Relaxed surfaces of GaAg3In8 (P422)

Miller indices refer to the conventional cell with roughly a = 6.9 Å, c = 5.6 Å. A slab's termination, or an adsorbate's site, needn't be the most stable one. Unless it was free, the lattice is the bulk crystal's, which may come from another functional.

A (110) slab (9 Ag, 3 Ga and 24 In atoms), relaxed in r2SCAN with the first 12 atoms held:
36
Lattice="5.6092 0 0 0 9.8449 0 0 0 27.6643" pbc="T T F"
In 4.207 0.944 12.122
In 1.402 8.901 12.122
In 4.207 3.979 12.151
In 1.402 5.866 12.151
In 1.402 2.476 13.654
In 4.207 7.369 13.654
Ga 0 0 14.598
Ag 2.805 0 14.598
Ag 0 4.922 14.598
Ag 2.805 4.922 14.598
In 4.207 2.476 15.542
In 1.402 7.369 15.542
In 1.377 0.839 7.146
In 4.232 9.006 7.146
In 1.383 4.033 7.158
In 4.226 5.812 7.158
In 4.193 2.447 8.41
In 1.416 7.398 8.41
Ag 0 0 9.741
Ag 2.805 0 9.709
Ga 0 4.922 9.749
Ag 2.805 4.922 9.747
In 1.402 2.437 10.499
In 4.207 7.407 10.499
In 1.424 0.999 16.988
In 1.366 4.015 17.028
In 4.243 5.83 17.028
In 4.185 8.846 16.988
In 4.223 2.464 18.661
In 1.386 7.381 18.661
Ag 0 0 19.364
Ag 2.805 0 19.388
Ag 2.805 4.922 19.426
Ga 0 4.922 19.604
In 1.422 2.423 20.192
In 4.187 7.422 20.192

A (110) slab (9 Ag, 3 Ga and 24 In atoms), relaxed in r2SCAN:
36
Lattice="5.6092 0 0 0 9.8449 0 0 0 29.1959" pbc="T T F"
In 4.218 0.897 7.357
In 1.391 8.948 7.357
In 1.402 2.452 8.561
In 4.207 7.393 8.561
Ag 0 4.922 9.575
Ag 2.805 4.922 9.578
Ga 0 0 9.934
Ag 2.805 0 9.936
In 4.195 2.538 10.454
In 1.414 7.307 10.454
In 1.395 4.058 12.066
In 4.214 5.787 12.066
In 1.384 1.071 12.24
In 4.225 8.774 12.24
In 4.187 2.467 13.562
In 1.422 7.378 13.562
Ag 0 0 14.598
Ag 2.805 0 14.598
Ga 0 4.922 14.598
Ag 2.805 4.922 14.598
In 1.422 2.467 15.634
In 4.187 7.378 15.634
In 4.225 1.071 16.956
In 1.384 8.774 16.956
In 4.214 4.058 17.129
In 1.395 5.787 17.129
In 1.414 2.538 18.742
In 4.195 7.307 18.742
Ga 0 0 19.262
Ag 2.805 0 19.26
Ag 0 4.922 19.621
Ag 2.805 4.922 19.618
In 4.207 2.452 20.634
In 1.402 7.393 20.634
In 1.391 0.897 21.838
In 4.218 8.948 21.838

A (101) slab (9 Ag, 3 Ga and 24 In atoms), relaxed in r2SCAN with the first 12 atoms held:
36
Lattice="6.9614 0 0 0 8.94 0 0 0 26.1696" pbc="T T F"
In 4.543 3.556 11.58
In 1.083 8.042 11.568
Ag 3.481 0.809 11.993
Ag 0 5.279 11.993
In 1.083 2.516 12.418
In 4.543 7.002 12.405
In 5.878 0.861 13.751
In 2.418 5.316 13.764
Ag 3.481 2.569 14.177
Ga 0 7.039 14.177
In 5.878 4.276 14.602
In 2.418 8.762 14.589
In 1.366 4.151 7.192
In 5.064 8.458 7.225
Ag 6.919 1.663 7.743
Ag 3.406 6.103 7.708
In 4.73 3.538 7.785
In 1.151 7.933 8.092
In 2.582 1.783 9.205
In 5.916 6.148 9.314
Ag 3.497 7.965 9.837
Ga 6.955 3.481 9.862
In 5.86 0.746 10.298
In 2.399 5.182 10.255
In 4.533 7.043 15.847
In 1.082 2.61 15.95
Ag 6.943 8.814 16.257
Ag 3.446 4.317 16.365
In 4.497 1.632 16.885
In 1.058 6.147 16.948
In 5.857 4.315 18.059
In 2.311 8.847 18.192
Ag 3.591 6.199 18.476
Ga 0.089 1.656 18.587
In 5.509 8.238 18.879
In 2.022 3.785 19.041

A (112) slab (15 Ag, 5 Ga and 40 In atoms), relaxed in r2SCAN:
60
Lattice="9.8449 0 0 0 11.3307 0 0 0 25.65" pbc="T T F"
In 7.512 1.399 7.576
In 7.263 6.99 7.559
In 4.197 5.664 7.812
In 0.847 11.281 7.823
In 4.096 11.296 7.785
In 0.966 5.625 7.885
Ga 0.083 2.9 7.988
Ag 5.028 2.663 8.075
Ag 9.738 8.263 8.052
Ag 4.923 8.531 8.133
In 7.43 9.961 8.446
In 7.388 4.302 8.681
In 2.395 8.418 9.394
In 2.51 2.654 9.458
Ag 4.89 4.182 10.398
Ag 9.784 9.851 10.362
In 9.005 1.388 10.49
Ag 9.809 4.204 10.506
In 5.757 7.025 10.535
Ga 4.924 9.901 10.452
In 5.957 1.363 10.554
In 8.8 7.026 10.574
In 2.485 5.77 10.925
In 2.403 0.035 11.017
In 7.402 9.731 12.047
In 7.303 4.08 12.073
In 0.947 8.422 12.74
In 3.885 2.704 12.757
Ga 0.184 5.554 12.825
Ag 4.732 5.554 12.825
Ag 0.049 11.219 12.825
Ag 4.804 11.219 12.825
In 0.947 2.685 12.91
In 3.885 8.403 12.893
In 7.402 1.377 13.603
In 7.303 7.027 13.577
In 2.403 11.072 14.633
In 2.485 5.337 14.725
In 5.757 4.082 15.115
In 8.8 4.081 15.076
Ag 9.809 6.903 15.144
In 5.957 9.744 15.096
Ga 4.924 1.206 15.198
In 9.005 9.719 15.16
Ag 9.784 1.256 15.288
Ag 4.89 6.925 15.252
In 2.51 8.454 16.192
In 2.395 2.689 16.256
In 7.388 6.805 16.969
In 7.43 1.146 17.204
Ag 4.923 2.576 17.517
Ag 9.738 2.844 17.598
Ag 5.028 8.444 17.575
Ga 0.083 8.207 17.662
In 4.197 5.443 17.838
In 0.966 5.482 17.765
In 0.847 11.157 17.827
In 4.096 11.141 17.865
In 7.263 4.117 18.091
In 7.512 9.708 18.074

A (001) slab (6 Ag, 2 Ga and 16 In atoms), relaxed in r2SCAN with the first 10 atoms held:
24
Lattice="6.9614 0 0 0 6.9614 0 0 0 25.6184" pbc="T T F"
In 4.543 1.083 11.407
In 1.083 2.418 11.407
In 5.878 4.543 11.407
In 2.418 5.878 11.407
Ga 0 0 12.809
Ag 3.481 3.481 12.809
In 2.418 1.083 14.211
In 5.878 2.418 14.211
In 1.083 4.543 14.211
In 4.543 5.878 14.211
Ga 0 0 7.407
In 2.362 1.051 8.623
In 5.91 2.362 8.623
In 1.051 4.599 8.623
In 4.599 5.91 8.623
Ag 3.481 3.481 9.819
Ag 0 0 10.225
Ag 3.481 3.481 15.483
Ag 0 0 15.651
In 4.602 1.044 17.014
In 1.044 2.359 17.014
In 5.917 4.602 17.014
In 2.359 5.917 17.014
Ag 3.481 3.481 18.14

A (211) slab (12 Ag, 4 Ga and 32 In atoms), relaxed in r2SCAN with the first 24 atoms held:
48
Lattice="8.94 0 0 1.9013 11.17 0 0 0 23.9272" pbc="T T F"
Ga 5.421 3.416 9.922
Ag 6.371 9.001 9.922
In 9.838 5.466 10.171
In 10.805 11.048 10.195
In 2.658 2.408 10.504
In 3.624 8.016 10.496
In 5.457 0.524 10.709
In 6.424 6.131 10.701
In 8.183 3.073 11.034
In 9.118 8.661 11.01
Ag 3.661 5.124 11.283
Ag 4.612 10.709 11.283
Ag 0.951 1.247 12.644
Ga 1.901 6.832 12.644
In 5.384 3.294 12.917
In 6.319 8.882 12.893
In 7.144 0.262 13.218
In 8.079 5.824 13.226
In 1.938 3.939 13.431
In 2.904 9.547 13.423
In 3.698 0.907 13.732
In 4.664 6.489 13.756
Ag 8.131 2.954 14.005
Ag 9.082 8.539 14.005
Ga 8.902 0.045 7.21
Ag 1.004 5.478 7.375
In 5.275 7.387 7.618
In 4.266 1.7 7.677
In 0.999 2.628 7.814
In 7.175 4.621 7.796
In 1.941 8.213 7.876
In 8.171 10.213 7.868
In 3.67 4.792 7.986
In 4.41 10.373 8.166
Ag 8.134 7.328 8.497
Ag 7.179 1.754 8.621
Ag 6.351 4.61 15.413
Ga 7.272 10.164 15.469
In 1.011 1.476 15.8
In 1.944 7.13 15.897
In 6.398 1.739 16.12
In 3.601 3.765 16.083
In 7.35 7.293 16.106
In 4.49 9.338 16.166
In 9.263 4.552 16.256
In 10.114 10.149 16.336
Ag 3.672 0.856 16.523
Ag 4.597 6.489 16.56
